Relaxed crystal structures

Rh3Ir2 (P21/m), relaxed in r2SCAN:
{"group": "P2_1/m", "cell": {"a": 6.032, "b": 3.817, "c": 6.038, "beta": 90.05}, "sites": [["Rh", "2e", 0.0515, 0.25, 0.1486], ["Rh", "2e", 0.6479, 0.25, 0.9521], ["Rh", "2e", 0.8494, 0.25, 0.5508], ["Ir", "2e", 0.25, 0.25, 0.7477], ["Ir", "2e", 0.4516, 0.25, 0.3517]]}

Rh7Ir2 (P-31m), relaxed in r2SCAN:
{"group": "P-31m", "cell": {"a": 4.665, "c": 6.6}, "sites": [["Rh", "1a", 0, 0, 0], ["Rh", "6k", 0.3353, 0, 0.3327], ["Ir", "2c", "1/3", "2/3", 0]]}

Rh3Ir5 (P4/mmm), relaxed in r2SCAN:
{"group": "P4/mmm", "cell": {"a": 2.704, "c": 15.34}, "sites": [["Rh", "1a", 0, 0, 0], ["Rh", "2h", 0.5, 0.5, 0.3758], ["Ir", "1b", 0, 0, 0.5], ["Ir", "2g", 0, 0, 0.249], ["Ir", "2h", 0.5, 0.5, 0.1262]]}

RhIr3 (I4/mmm), relaxed in r2SCAN:
{"group": "I4/mmm", "cell": {"a": 3.83, "c": 7.669}, "sites": [["Rh", "2a", 0, 0, 0], ["Ir", "2b", 0, 0, 0.5], ["Ir", "4d", 0, 0.5, 0.25]]}

RhIr (R-3m), relaxed in r2SCAN:
{"group": "R-3m", "cell": {"a": 2.702, "c": 13.234}, "sites": [["Rh", "3a", 0, 0, 0], ["Ir", "3b", 0, 0, 0.5]]}

Rh7Ir (Fm-3m), relaxed in r2SCAN:
{"group": "Fm-3m", "cell": {"a": 7.61}, "sites": [["Rh", "4a", 0, 0, 0], ["Rh", "24d", 0, 0.25, 0.25], ["Ir", "4b", 0.5, 0.5, 0.5]]}

Rh3Ir (I4/mmm), relaxed in r2SCAN:
{"group": "I4/mmm", "cell": {"a": 3.809, "c": 7.622}, "sites": [["Rh", "2a", 0, 0, 0], ["Rh", "4d", 0, 0.5, 0.25], ["Ir", "2b", 0, 0, 0.5]]}

Rh7Ir5 (Cmmm), relaxed in r2SCAN:
{"group": "Cmmm", "cell": {"a": 5.397, "b": 16.198, "c": 3.819}, "sites": [["Rh", "2a", 0, 0, 0], ["Rh", "4i", 0, 0.1679, 0], ["Rh", "8q", 0.2485, 0.4171, 0.5], ["Ir", "2b", 0.5, 0, 0], ["Ir", "4f", 0.25, 0.25, 0.5], ["Ir", "4i", 0, 0.3341, 0]]}

Rh4Ir5 (I4/mmm), relaxed in r2SCAN:
{"group": "I4/mmm", "cell": {"a": 8.108, "c": 3.826}, "sites": [["Rh", "8h", 0.3338, 0.3338, 0], ["Ir", "2a", 0, 0, 0], ["Ir", "8i", 0.335, 0, 0]]}

Rh2Ir3 (I4/mmm), relaxed in r2SCAN:
{"group": "I4/mmm", "cell": {"a": 2.704, "c": 19.151}, "sites": [["Rh", "4e", 0, 0, 0.4005], ["Ir", "2a", 0, 0, 0], ["Ir", "4e", 0, 0, 0.2007]]}
